Relaxed structures from a DFT study of Ru on C's site in SiC (P63mc)

They can include metastable forms and reference structures, such as a clean host or a free molecule. Learned potentials proposed many of the starting structures, and made any amorphous part.

A periodic cell (C91RuSi92), relaxed in r2SCAN:
184
Lattice="1.5389 7.9964 10.0772 10.7724 7.9964 0 -9.2335 10.6619 0" pbc="T T T"
Si -0.001 5.332 0.001
Si -4.618 7.997 0
Si -6.151 10.659 -0.001
Si 6.16 10.661 0
Si -4.62 13.326 0.003
Si 4.621 13.323 0
Ru 1.538 18.656 1.81
C 1.58 2.732 1.884
C -0.001 5.343 1.889
C 3.091 5.357 1.885
C -4.615 7.996 1.889
C -1.54 8 1.886
C 1.532 8.003 1.883
C 4.591 8.006 1.883
C 7.617 8 1.881
C -6.08 10.666 1.888
C -3.052 10.657 1.885
C 0.009 10.663 1.883
C 3.08 10.663 1.884
C 6.161 10.659 1.887
C 9.192 10.729 1.884
C -4.617 13.325 1.891
C -1.552 13.302 1.883
C 1.539 13.326 1.886
C 4.63 13.303 1.885
C 7.679 13.351 1.884
C -0.038 15.924 1.885
C 3.114 15.923 1.886
C -3.087 15.989 1.886
Si -1.564 4.485 2.515
Si 1.561 4.485 2.515
Si -3.082 7.117 2.514
Si -0.003 7.118 2.511
Si 3.069 7.123 2.512
Si 6.108 7.108 2.513
Si -4.571 9.772 2.519
Si -1.524 9.776 2.512
Si 1.542 9.777 2.509
Si 4.619 9.779 2.511
Si 7.695 9.772 2.526
Si -6.156 12.44 2.528
Si -3.081 12.426 2.516
Si 0 12.438 2.511
Si 3.079 12.439 2.511
Si 6.161 12.431 2.516
Si -4.62 15.103 2.515
Si -1.566 15.062 2.517
Si 1.538 15.102 2.526
Si 4.64 15.062 2.519
Si 10.772 10.016 2.607
Si -0.212 17.648 2.607
Si 3.288 17.647 2.609
C 1.543 4.454 4.409
C -0.002 7.114 4.405
C 3.076 7.114 4.406
C -4.604 9.773 4.415
C -1.534 9.777 4.406
C 1.541 9.779 4.403
C 4.619 9.777 4.406
C 7.698 9.769 4.421
C -6.162 12.437 4.423
C -3.08 12.434 4.412
C -0.001 12.445 4.405
C 3.077 12.445 4.405
C 6.157 12.435 4.412
C 9.223 12.449 4.408
C -4.619 15.1 4.407
C -1.548 15.094 4.413
C 1.538 15.11 4.422
C 4.623 15.094 4.415
C 7.692 15.106 4.407
C -3.089 17.768 4.406
C -0.042 17.747 4.473
C 3.119 17.746 4.473
C 1.538 20.485 4.472
Si -0.007 5.335 5.021
Si -1.545 7.998 5.022
Si 1.538 8.002 5.023
Si 4.617 7.999 5.024
Si -3.071 10.662 5.04
Si 0.002 10.671 5.021
Si 3.08 10.671 5.021
Si 6.157 10.661 5.039
Si -4.618 13.325 5.038
Si -1.543 13.323 5.038
Si 1.538 13.33 5.035
Si 4.619 13.322 5.038
Si 7.689 13.332 5.037
Si -6.149 15.997 5.025
Si -3.083 15.991 5.034
Si 6.157 15.992 5.037
Si 1.539 18.659 5.007
Si 9.219 10.679 5.062
Si -0.011 15.975 5.063
Si 3.086 15.975 5.063
Si -1.56 18.658 5.062
Si 4.637 18.66 5.064
Si 3.088 21.342 5.062
C 1.537 7.998 6.918
C -3.075 10.662 6.926
C -0.001 10.676 6.903
C 3.08 10.676 6.904
C 6.154 10.662 6.928
C -4.614 13.326 6.927
C -1.54 13.329 6.926
C 1.539 13.328 6.926
C 4.617 13.329 6.927
C 7.692 13.33 6.926
C 10.762 13.32 6.902
C -6.145 15.987 6.906
C -3.079 15.995 6.923
C -0.003 15.985 6.942
C 3.078 15.986 6.942
C 6.151 15.995 6.924
C 9.22 15.99 6.903
C -4.607 18.657 6.906
C -1.546 18.66 6.941
C 1.54 18.66 6.914
C 4.625 18.663 6.942
C -0.01 21.329 6.94
C 3.084 21.332 6.941
Si -0.031 8.904 7.502
Si 3.106 8.904 7.502
Si 1.539 11.551 7.547
Si 9.233 14.217 7.547
Si -7.695 16.848 7.503
Si -4.617 16.884 7.549
Si -1.54 11.554 7.555
Si 4.619 11.555 7.555
Si 7.689 11.554 7.565
Si -3.079 14.219 7.556
Si 0 14.212 7.564
Si 3.077 14.212 7.563
Si 6.154 14.22 7.557
Si -1.542 16.88 7.563
Si 1.537 16.884 7.557
Si 4.615 16.882 7.563
Si 7.689 16.882 7.555
Si -3.078 19.55 7.564
Si 0.001 19.546 7.556
Si 3.078 19.548 7.558
Si 6.161 19.548 7.564
Si 1.535 22.212 7.561
Si 4.624 22.212 7.562
C 3.123 8.912 9.382
C -1.54 11.556 9.448
C 1.538 11.551 9.446
C 4.618 11.556 9.45
C -3.08 14.219 9.449
C 6.155 14.22 9.45
C 9.233 14.217 9.445
C -4.618 16.884 9.447
C 7.688 16.881 9.448
C 10.724 16.91 9.38
C 0.002 19.545 9.449
C 3.077 24.824 9.382
C 0 14.215 9.455
C 3.077 14.215 9.455
C -1.542 16.881 9.455
C 1.536 16.884 9.451
C 4.613 16.883 9.453
C -3.076 19.547 9.455
C 3.078 19.549 9.452
C 6.161 19.545 9.454
C -1.544 22.213 9.456
C 1.534 22.21 9.452
C 4.624 22.21 9.453
Si 1.537 7.997 9.72
Si 0 10.67 10.072
Si 3.077 10.671 10.072
Si -1.543 13.332 10.075
Si 4.619 13.333 10.076
Si 7.691 13.328 10.075
Si -0.001 15.994 10.075
Si 3.074 15.995 10.073
Si 6.149 15.997 10.074
Si 9.226 15.99 10.07
Si -1.534 18.658 10.076
Si 1.541 18.66 10.074
Si 4.617 18.661 10.074
Si -0.004 21.319 10.074
Si 3.078 21.327 10.075
Si 1.53 23.986 10.073
Si 4.624 23.986 10.075

A periodic cell (C91RuSi92, charge +2, atomic moments summing to 1.7 μB), relaxed in r2SCAN:
184
Lattice="1.5389 7.9964 10.0772 10.7724 7.9964 0 -9.2335 10.6619 0" pbc="T T T"
Si -3.079 5.334 0
Si 0.007 5.342 -0.001
Si -4.619 7.99 0
Si -1.54 7.994 0.004
Si -3.079 10.656 0.006
Si 0 10.657 0.005
Si 3.078 10.659 0
Si 6.156 10.661 0
Si -4.618 13.326 0.003
Si -1.546 13.314 0.002
Si 1.54 13.319 0.002
Si 4.62 13.318 0.002
Ru 0.836 19.062 1.529
C 1.599 2.739 1.886
C 0.005 5.34 1.891
C 3.099 5.359 1.882
C -4.637 7.997 1.886
C -1.548 7.995 1.891
C 1.541 7.998 1.887
C 4.63 8.005 1.883
C 7.711 7.999 1.884
C -3.099 10.649 1.891
C -6.199 10.681 1.877
C -0.007 10.653 1.892
C 3.077 10.658 1.888
C 6.157 10.666 1.89
C 9.24 10.651 1.886
C -4.612 13.327 1.89
C -1.553 13.29 1.889
C 1.536 13.313 1.889
C 4.608 13.334 1.888
C 7.69 13.325 1.888
C -0.034 15.9 1.889
C -3.076 15.984 1.888
C 3.035 16.013 1.876
Si -1.54 4.476 2.528
Si 1.572 4.508 2.524
Si -3.09 7.114 2.521
Si -0.004 7.121 2.518
Si 3.085 7.124 2.517
Si 6.136 7.089 2.527
Si -4.649 9.771 2.518
Si -1.551 9.769 2.522
Si 1.536 9.772 2.518
Si 4.616 9.78 2.519
Si -6.14 12.449 2.528
Si -3.088 12.416 2.523
Si -0.003 12.423 2.523
Si 3.077 12.435 2.516
Si 6.146 12.448 2.524
Si -1.578 15.036 2.529
Si -4.617 15.102 2.519
Si 1.535 15.076 2.528
Si 4.593 15.119 2.517
Si 2.968 17.83 2.477
Si 7.671 9.789 2.557
Si 10.884 10.078 2.711
Si -0.205 17.517 2.715
C 1.544 4.457 4.416
C -0.004 7.111 4.413
C 3.081 7.112 4.41
C -4.637 9.776 4.41
C -1.547 9.772 4.416
C 1.538 9.773 4.414
C 4.619 9.776 4.41
C 7.698 9.771 4.435
C -6.16 12.446 4.42
C -3.084 12.43 4.415
C -0.003 12.434 4.418
C 3.075 12.444 4.407
C 6.15 12.441 4.415
C 9.223 12.444 4.411
C -4.613 15.099 4.409
C -1.547 15.087 4.422
C 1.529 15.1 4.42
C 4.6 15.113 4.409
C 7.683 15.108 4.414
C -3.079 17.765 4.411
C 3.043 17.788 4.392
C -0.037 17.734 4.513
C 1.549 20.485 4.511
Si -0.007 5.334 5.026
Si -1.549 7.997 5.029
Si 1.539 7.997 5.021
Si 4.62 7.999 5.023
Si -3.091 10.655 5.036
Si -0.005 10.659 5.029
Si 3.078 10.672 5.019
Si 6.147 10.669 5.046
Si -4.612 13.323 5.042
Si -1.546 13.31 5.045
Si 1.537 13.322 5.039
Si 4.609 13.335 5.034
Si 7.681 13.335 5.038
Si -6.14 15.996 5.026
Si -3.08 15.983 5.044
Si 3.064 16.004 5.031
Si 6.141 15.997 5.034
Si 4.599 18.661 5.031
Si 9.212 10.686 5.08
Si -0.01 15.943 5.094
Si -1.569 18.661 5.081
Si 1.532 18.661 5.053
Si 3.114 21.354 5.09
C 1.551 7.989 6.931
C -3.08 10.656 6.925
C 0.003 10.662 6.925
C 3.083 10.679 6.903
C 6.153 10.664 6.931
C -4.613 13.321 6.928
C -1.538 13.32 6.931
C 1.539 13.327 6.928
C 4.615 13.335 6.923
C 7.691 13.327 6.926
C 10.758 13.314 6.907
C -6.137 15.98 6.907
C -3.076 15.986 6.928
C 3.072 15.999 6.921
C 6.152 15.994 6.923
C 9.232 15.988 6.924
C -4.597 18.651 6.905
C 1.532 18.66 6.933
C 4.608 18.658 6.922
C -0.011 21.326 6.95
C -0.004 15.976 6.958
C -1.545 18.656 6.95
C 3.087 21.331 6.955
Si -0.009 8.889 7.508
Si 3.126 8.91 7.48
Si 1.545 11.556 7.547
Si 9.228 14.209 7.547
Si -7.691 16.826 7.481
Si 7.687 16.881 7.549
Si -1.546 11.547 7.553
Si 4.621 11.563 7.553
Si 7.686 11.555 7.569
Si -3.077 14.208 7.562
Si 0 14.202 7.575
Si 3.078 14.222 7.554
Si 6.153 14.22 7.554
Si -4.61 16.877 7.552
Si -1.544 16.874 7.574
Si 1.537 16.88 7.567
Si 4.613 16.882 7.554
Si -0.004 19.544 7.572
Si 3.077 19.544 7.566
Si 6.153 19.541 7.556
Si -3.075 19.551 7.566
Si 1.535 22.206 7.567
Si 4.632 22.205 7.568
C 3.15 8.918 9.372
C 1.549 11.556 9.447
C 6.161 14.218 9.449
C 9.234 14.204 9.446
C -4.619 16.88 9.448
C 4.618 16.88 9.45
C 7.694 16.881 9.448
C 10.769 16.884 9.441
C 3.084 24.795 9.373
C -1.54 11.55 9.45
C 4.62 11.558 9.45
C -3.078 14.211 9.455
C 0.001 14.209 9.463
C 3.081 14.22 9.451
C -1.543 16.876 9.462
C 1.537 16.879 9.457
C -3.073 19.547 9.457
C -0.001 19.539 9.46
C 3.077 19.542 9.456
C 6.158 19.539 9.453
C -1.542 22.209 9.46
C 1.534 22.204 9.458
C 4.624 22.202 9.457
Si 1.648 7.932 9.599
Si 0.008 10.702 10.045
Si 9.205 15.967 10.044
Si 3.085 10.682 10.065
Si 4.622 13.337 10.07
Si 7.687 13.319 10.075
Si 3.078 15.996 10.075
Si 6.153 15.993 10.07
Si -4.597 18.654 10.071
Si 1.524 23.971 10.069
Si 4.629 23.968 10.072

A periodic cell (C91RuSi92, charge -1, atomic moments summing to 0.4 μB), relaxed in r2SCAN:
184
Lattice="1.5389 7.9964 10.0772 10.7724 7.9964 0 -9.2335 10.6619 0" pbc="T T T"
Si -1.541 2.666 0
Si 1.537 2.663 0.003
Si -3.082 5.333 0.002
Si 0 5.328 0.003
Si -4.62 7.999 0.002
Si -6.162 10.664 0.006
Si 6.159 10.661 0
Si -4.621 13.328 0.003
Si 4.62 13.326 0.001
Si 3.079 15.992 0
C 7.617 8.043 1.847
C 0.003 15.902 1.849
C 1.554 2.701 1.888
C -0.001 5.344 1.889
C 3.075 5.344 1.885
C -4.612 7.998 1.889
C -1.538 8.001 1.885
C 1.532 8.003 1.882
C 4.589 8.004 1.881
C -6.121 10.659 1.89
C -3.067 10.656 1.885
C 0.005 10.662 1.883
C 3.079 10.664 1.884
C 6.157 10.663 1.889
C 9.207 10.726 1.884
C -4.624 13.319 1.89
C -1.553 13.299 1.882
C 1.542 13.322 1.887
C 4.628 13.311 1.888
C 7.684 13.348 1.887
C 3.119 15.938 1.885
C -3.11 15.974 1.868
Ru 1.107 18.409 2.07
Si -1.552 4.472 2.518
Si 1.542 4.457 2.518
Si -3.079 7.117 2.517
Si -0.001 7.115 2.516
Si 3.066 7.115 2.514
Si 6.107 7.097 2.517
Si -4.603 9.774 2.52
Si -1.532 9.776 2.516
Si 1.542 9.777 2.513
Si 4.616 9.778 2.515
Si 7.708 9.786 2.521
Si 10.768 9.851 2.548
Si -6.169 12.431 2.521
Si -3.086 12.426 2.518
Si 0.001 12.439 2.514
Si 3.08 12.438 2.514
Si 6.16 12.434 2.517
Si -4.634 15.095 2.511
Si -1.573 15.067 2.518
Si 1.558 15.107 2.521
Si 4.635 15.081 2.519
Si 3.142 17.727 2.548
Si -0.684 17.374 2.782
C 1.543 4.457 4.412
C -0.001 7.113 4.407
C 3.077 7.114 4.407
C -4.604 9.773 4.416
C -1.532 9.776 4.409
C 1.542 9.779 4.405
C 4.618 9.779 4.411
C 7.703 9.777 4.42
C -6.156 12.44 4.419
C -3.078 12.435 4.413
C 0.003 12.443 4.408
C 3.08 12.443 4.41
C 6.159 12.438 4.413
C 9.227 12.453 4.412
C -4.616 15.104 4.406
C -1.539 15.089 4.422
C 1.547 15.11 4.421
C 4.627 15.095 4.416
C 7.694 15.108 4.409
C -3.091 17.777 4.419
C 3.131 17.749 4.46
C -0.026 17.755 4.482
C 1.549 20.492 4.46
Si -0.003 5.335 5.03
Si -1.54 7.998 5.029
Si 1.538 8.002 5.028
Si 4.609 8.004 5.038
Si -3.071 10.661 5.036
Si 0.005 10.668 5.028
Si 3.079 10.669 5.031
Si 6.159 10.664 5.037
Si -4.617 13.327 5.036
Si -1.539 13.316 5.043
Si 1.542 13.33 5.036
Si 4.621 13.325 5.039
Si 7.693 13.334 5.038
Si -6.15 15.998 5.029
Si -3.08 15.991 5.038
Si 6.158 15.994 5.036
Si 1.564 18.673 4.982
Si 9.238 10.679 5.051
Si 0.008 15.965 5.083
Si 3.095 15.989 5.053
Si -1.559 18.679 5.082
Si 4.635 18.659 5.054
Si 3.087 21.343 5.053
C 1.54 7.999 6.909
C -3.074 10.664 6.923
C 0.001 10.672 6.909
C 3.078 10.669 6.916
C 6.154 10.665 6.927
C -4.611 13.329 6.926
C -1.538 13.326 6.931
C 1.54 13.328 6.927
C 4.616 13.329 6.927
C 7.692 13.33 6.927
C 10.768 13.325 6.912
C -6.144 15.991 6.91
C -3.077 15.994 6.927
C 3.081 15.987 6.938
C 6.154 15.996 6.924
C 9.228 15.992 6.91
C -4.615 18.661 6.922
C 1.542 18.66 6.905
C 4.628 18.665 6.939
C -0.006 21.329 6.935
C 3.089 21.331 6.936
C 0.001 15.983 6.953
C -1.547 18.664 6.952
Si -0.008 8.894 7.528
Si 3.082 8.892 7.543
Si -7.69 16.871 7.527
Si -1.537 11.55 7.558
Si 1.539 11.55 7.555
Si 4.615 11.553 7.558
Si 7.692 11.552 7.561
Si -3.077 14.217 7.558
Si 0.002 14.207 7.569
Si 3.077 14.214 7.563
Si 6.154 14.22 7.555
Si 9.235 14.218 7.551
Si -4.618 16.886 7.556
Si -1.542 16.881 7.566
Si 1.544 16.889 7.555
Si 4.618 16.885 7.558
Si 7.693 16.884 7.552
Si 0.009 19.548 7.553
Si 3.078 19.548 7.552
Si -3.085 19.554 7.569
Si 6.162 19.55 7.563
Si 1.541 22.212 7.555
Si 4.624 22.215 7.561
C 3.096 8.898 9.419
C -1.542 11.556 9.45
C 1.539 11.551 9.45
C 6.152 14.221 9.447
C 9.234 14.216 9.447
C 1.539 16.884 9.45
C 4.614 16.884 9.45
C 7.688 16.883 9.441
C 10.75 16.905 9.393
C 0.002 19.544 9.447
C 3.078 19.546 9.448
C 1.538 22.206 9.444
C 3.087 24.846 9.393
C 4.616 11.554 9.451
C -3.078 14.22 9.451
C 0 14.214 9.459
C 3.076 14.216 9.455
C -4.616 16.884 9.451
C -1.54 16.881 9.455
C -3.079 19.549 9.458
C 6.159 19.548 9.454
C -1.541 22.21 9.452
C 4.623 22.208 9.452
Si 1.541 7.998 9.999
Si 4.616 13.33 10.076
Si 7.688 13.326 10.068
Si 0.001 15.994 10.076
Si 3.076 15.995 10.073
Si 6.152 15.998 10.071
Si 9.242 16 10.054
Si -1.539 18.66 10.076
Si 1.541 18.66 10.073
Si 4.618 18.661 10.073
Si 0 21.32 10.071
Si 3.08 21.325 10.074
Si 1.55 23.992 10.055

A periodic cell (C91RuSi92, charge +1, atomic moments summing to 0.9 μB), relaxed in r2SCAN:
184
Lattice="1.5389 7.9964 10.0772 10.7724 7.9964 0 -9.2335 10.6619 0" pbc="T T T"
Si -1.542 2.685 0.012
Si 1.539 2.686 0.012
Si -3.08 5.334 0.006
Si 0 5.334 0.009
Si 3.079 5.335 0.009
Si 6.149 5.329 0.005
Si -4.608 7.994 0.007
Si -1.536 7.995 0.007
Si 1.534 7.997 0.005
Si 4.605 7.998 0.007
Si 7.673 7.987 0.008
Si -6.137 10.652 0.013
Si -3.068 10.662 0.005
Si 0.005 10.662 0.005
Si 3.076 10.662 0.005
Si 6.152 10.662 0.004
Si -4.615 13.329 0.007
Si -1.539 13.325 0.003
Si 1.541 13.328 0.004
Si 4.621 13.322 0.004
Si -0.018 15.992 0.008
Si 3.103 15.986 0.013
Ru 1.531 18.479 1.32
C 1.553 2.681 1.892
C -0.002 5.333 1.898
C 3.079 5.34 1.898
C -4.607 7.994 1.894
C -1.533 7.993 1.897
C 1.53 7.996 1.898
C 4.586 7.996 1.896
C 7.613 8.006 1.891
C -6.082 10.665 1.894
C -3.05 10.66 1.891
C 0.01 10.66 1.895
C 3.072 10.66 1.895
C 6.147 10.661 1.891
C 9.214 10.679 1.893
C -4.612 13.327 1.892
C -1.539 13.319 1.889
C 1.54 13.327 1.891
C 4.626 13.312 1.891
C 7.69 13.332 1.891
C 3.107 15.944 1.9
C -3.082 15.991 1.892
C -0.005 15.97 1.896
Si -1.548 4.449 2.522
Si 1.542 4.449 2.523
Si -3.075 7.105 2.519
Si 0.001 7.108 2.529
Si 3.06 7.112 2.53
Si 6.11 7.105 2.524
Si -4.573 9.77 2.528
Si -1.525 9.772 2.52
Si 1.54 9.77 2.528
Si 4.609 9.774 2.52
Si 7.68 9.779 2.524
Si 10.767 9.778 2.539
Si -6.147 12.439 2.526
Si -3.074 12.434 2.522
Si 0.004 12.439 2.518
Si 3.079 12.438 2.518
Si 6.158 12.432 2.521
Si -4.618 15.101 2.519
Si -1.552 15.088 2.527
Si 1.547 15.099 2.533
Si 4.64 15.078 2.529
Si -0.149 17.748 2.586
Si 3.21 17.726 2.568
C 1.539 4.442 4.416
C 0.004 7.109 4.44
C 3.065 7.112 4.441
C -4.607 9.771 4.422
C -1.537 9.773 4.414
C 1.538 9.768 4.438
C 4.616 9.774 4.415
C 7.691 9.772 4.42
C -6.155 12.437 4.42
C -3.078 12.436 4.417
C 0.002 12.445 4.411
C 3.078 12.445 4.411
C 6.156 12.436 4.418
C 9.227 12.438 4.415
C -4.614 15.102 4.412
C -1.542 15.1 4.418
C 1.539 15.108 4.424
C 4.623 15.098 4.421
C 7.691 15.101 4.412
C -3.086 17.765 4.416
C 3.102 17.759 4.444
C 1.538 20.441 4.434
C -0.028 17.762 4.453
Si -0.007 5.319 5.028
Si -1.553 7.995 5.023
Si 4.622 7.997 5.026
Si -3.075 10.662 5.043
Si -0.006 10.675 5.023
Si 3.082 10.675 5.023
Si 6.156 10.663 5.042
Si 9.23 10.661 5.044
Si -4.616 13.324 5.04
Si -1.541 13.325 5.041
Si 1.54 13.331 5.042
Si 4.62 13.327 5.043
Si 7.691 13.326 5.041
Si -6.15 15.982 5.027
Si -3.079 15.989 5.043
Si 6.156 15.992 5.044
Si 1.54 18.654 5.026
Si 3.079 21.322 5.044
Si 1.534 7.998 5.055
Si -0.005 15.984 5.056
Si 3.084 15.984 5.053
Si -1.555 18.663 5.059
Si 4.63 18.659 5.056
C -3.077 10.663 6.931
C -0.008 10.693 6.906
C 3.085 10.692 6.908
C 6.155 10.665 6.932
C -4.611 13.325 6.929
C -1.54 13.333 6.929
C 1.54 13.328 6.932
C 4.618 13.332 6.932
C 7.692 13.328 6.931
C 10.755 13.313 6.916
C -6.136 15.978 6.913
C -3.077 15.993 6.932
C -0.001 15.988 6.94
C 3.076 15.988 6.939
C 6.148 15.993 6.933
C 9.202 15.986 6.907
C -4.59 18.653 6.91
C -1.539 18.659 6.941
C 1.541 18.654 6.924
C 4.623 18.659 6.94
C -0.005 21.321 6.933
C 3.08 21.323 6.935
C 1.537 8.005 7.056
Si -0.118 8.953 7.496
Si 3.19 8.952 7.5
Si -7.692 16.768 7.505
Si -1.552 11.568 7.563
Si 1.538 11.562 7.561
Si 4.629 11.568 7.566
Si 7.694 11.551 7.565
Si -3.077 14.216 7.564
Si 0 14.215 7.569
Si 3.078 14.217 7.57
Si 6.153 14.219 7.565
Si 9.222 14.213 7.559
Si -4.606 16.878 7.56
Si -1.537 16.88 7.568
Si 1.539 16.881 7.563
Si 4.611 16.881 7.565
Si 7.671 16.887 7.562
Si 0.006 19.543 7.56
Si 3.078 19.543 7.56
Si 6.158 19.548 7.566
Si -3.06 19.554 7.569
Si 1.534 22.195 7.562
Si 4.626 22.195 7.563
Si 1.534 8.028 9.142
C 3.131 8.918 9.402
C 10.711 16.916 9.396
C 3.083 24.836 9.414
C 1.538 11.549 9.455
C -1.543 11.555 9.455
C 4.618 11.556 9.458
C -3.078 14.218 9.457
C 0.001 14.214 9.462
C 3.077 14.215 9.464
C 6.154 14.219 9.459
C 9.231 14.218 9.453
C -4.612 16.884 9.455
C -1.535 16.881 9.46
C 1.538 16.883 9.459
C 4.61 16.882 9.459
C 7.685 16.88 9.455
C -3.072 19.548 9.46
C 0.007 19.546 9.455
C 3.079 19.548 9.455
C 6.155 19.545 9.457
C -1.537 22.213 9.458
C 1.539 22.215 9.455
C 4.622 22.212 9.455

A periodic cell (C47RuSi48), relaxed in r2SCAN:
96
Lattice="0 0 10.0772 9.2335 5.3309 0 0 10.6619 0" pbc="T T T"
Si 4.609 2.661 0.002
Si 3.072 5.322 0.006
Si 1.523 7.988 0.009
Si 4.605 7.985 0.009
Si 7.679 7.987 0.008
Si 6.144 10.661 0.007
Si 9.218 10.657 0.009
Ru 0.77 11.103 1.571
C 1.537 2.691 1.907
C 4.627 2.671 1.886
C 3.112 5.301 1.89
C 6.216 5.352 1.868
C 1.581 7.879 1.906
C 4.611 7.994 1.896
C 7.616 8.091 1.904
C 3.097 10.648 1.907
C 6.144 10.704 1.89
C 9.229 10.658 1.896
C 7.742 13.368 1.869
Si 7.931 15.239 2.403
Si 4.67 4.439 2.508
Si 1.551 4.456 2.529
Si 3.114 7.049 2.53
Si 0.004 7.092 2.52
Si 6.144 7.119 2.519
Si 4.633 9.778 2.53
Si 7.662 9.832 2.53
Si 6.178 12.486 2.508
Si 3.09 1.784 2.556
Si 9.097 7.342 2.692
Si 1.673 9.535 2.695
C 3.07 1.772 4.438
C 4.632 4.437 4.4
C 1.548 4.455 4.422
C 7.738 4.467 4.357
C 0.008 7.105 4.416
C 3.096 7.09 4.423
C 6.157 7.115 4.415
C 4.632 9.775 4.423
C 7.689 9.797 4.423
C 6.158 12.454 4.4
C 9.208 7.178 4.52
C 1.587 9.715 4.522
Si 0.016 0.009 5.017
Si 4.623 2.669 5.039
Si 0.002 5.337 5.046
Si 3.097 5.321 5.043
Si 6.18 5.325 4.997
Si 4.623 7.995 5.046
Si 6.157 10.682 5.043
Si 7.702 13.35 4.997
Si 1.544 2.69 5.072
Si 1.558 7.946 5.083
Si 7.661 8.037 5.082
Si 3.102 10.653 5.073
C 1.535 2.668 6.949
C 4.611 2.661 6.926
C 3.076 5.318 6.931
C 6.141 5.319 6.884
C 9.224 5.325 6.91
C 1.544 7.959 6.944
C 4.609 7.994 6.933
C 7.666 8.019 6.943
C 3.078 10.656 6.95
C 6.144 10.666 6.931
C 9.228 10.655 6.933
C 7.677 13.319 6.885
Si 1.531 0.884 7.546
Si 6.152 3.551 7.54
Si 4.612 6.212 7.55
Si 7.654 6.228 7.495
Si 9.221 14.175 7.495
Si 3.079 3.548 7.569
Si 1.536 6.196 7.578
Si 3.07 8.872 7.569
Si 6.135 8.893 7.577
Si 9.219 8.883 7.568
Si 7.686 11.549 7.55
Si 4.613 11.553 7.569
C 1.528 0.882 9.432
C 6.146 3.548 9.441
C 4.597 6.213 9.447
C 7.605 6.235 9.355
C 7.68 11.535 9.447
C 9.202 14.13 9.356
C 3.071 3.547 9.459
C 1.53 6.202 9.468
C 3.063 8.87 9.462
C 6.136 8.886 9.467
C 9.214 8.88 9.461
C 4.608 11.547 9.459
Si 9.082 5.244 9.795
Si 1.518 2.679 10.069
Si 6.13 5.33 10.064
Si 3.079 10.637 10.069
Si 7.681 13.305 10.064

A periodic cell (C47RuSi48, charge +2, atomic moments summing to 1.7 μB), relaxed in r2SCAN:
96
Lattice="0 0 10.0772 9.2335 5.3309 0 0 10.6619 0" pbc="T T T"
Si 0.009 10.65 0.084
C 1.602 2.737 1.849
C 6.067 5.324 1.847
C 1.591 7.895 1.847
C 7.645 8.066 1.847
C 3.186 10.659 1.847
C 7.66 13.224 1.847
C 0.009 5.328 1.868
C 3.086 5.32 1.856
C 4.634 7.981 1.868
C 6.165 10.646 1.856
C 4.618 13.31 1.866
Si 0.006 2.166 2.489
Si 4.566 4.412 2.507
Si 1.565 4.495 2.506
Si 3.131 7.049 2.506
Si 0.008 7.089 2.506
Si 6.156 7.097 2.503
Si 1.906 9.555 2.493
Si 4.689 9.746 2.505
Si 7.687 9.823 2.507
Si 3.09 12.431 2.507
Si 6.119 12.382 2.507
Si 7.363 14.895 2.484
Ru 0.027 10.654 2.755
C 0.011 1.783 4.388
C 1.551 4.438 4.396
C 4.623 4.43 4.396
C 0.01 7.094 4.392
C 3.092 7.091 4.395
C 6.163 7.096 4.389
C 1.563 9.754 4.386
C 4.631 9.761 4.395
C 7.702 9.766 4.396
C 3.088 12.43 4.393
C 6.162 12.422 4.397
C 7.695 15.084 4.384
Si 1.579 2.666 5.036
Si 0.01 5.315 5.027
Si 3.09 5.319 5.034
Si 6.146 5.338 5.032
Si 1.544 7.955 5.034
Si 4.624 7.987 5.026
Si 7.674 7.994 5.034
Si 6.165 10.649 5.035
Si 3.111 10.672 5.035
Si 4.632 13.318 5.027
Si 7.71 13.286 5.034
Si 0.007 10.654 5.135
C 1.55 2.651 6.919
C 0.011 5.319 6.904
C 3.091 5.32 6.908
C 6.173 5.321 6.916
C 1.546 7.987 6.916
C 4.626 7.985 6.903
C 7.705 7.98 6.916
C 3.083 10.652 6.917
C 6.165 10.65 6.908
C 4.629 13.316 6.904
C 7.709 13.318 6.918
C 0.012 10.65 6.957
Si 0.011 3.547 7.538
Si 3.098 3.546 7.537
Si 1.55 6.2 7.535
Si 4.624 6.212 7.536
Si 3.093 8.872 7.538
Si 6.16 8.876 7.535
Si 4.633 11.544 7.537
Si 7.707 11.53 7.536
Si 6.164 14.202 7.539
Si 7.702 6.212 7.574
Si 0.012 8.867 7.574
Si 1.556 11.543 7.576
C 0.011 3.544 9.432
C 3.098 3.549 9.425
C 1.549 6.2 9.423
C 4.621 6.215 9.424
C 3.09 8.874 9.431
C 6.157 8.878 9.423
C 4.635 11.544 9.425
C 7.708 11.529 9.425
C 6.167 14.204 9.433
C 7.698 6.214 9.479
C 0.011 8.864 9.479
C 1.557 11.546 9.481
Si 1.561 2.677 10.04
Si 3.088 5.322 10.043
Si 6.142 5.319 10.038
Si 1.562 7.965 10.038
Si 4.627 7.985 10.049
Si 7.692 8.007 10.037
Si 3.11 10.65 10.038
Si 6.166 10.65 10.042
Si 4.626 13.315 10.048
Si 7.692 13.295 10.038
Si 0.012 5.321 10.05
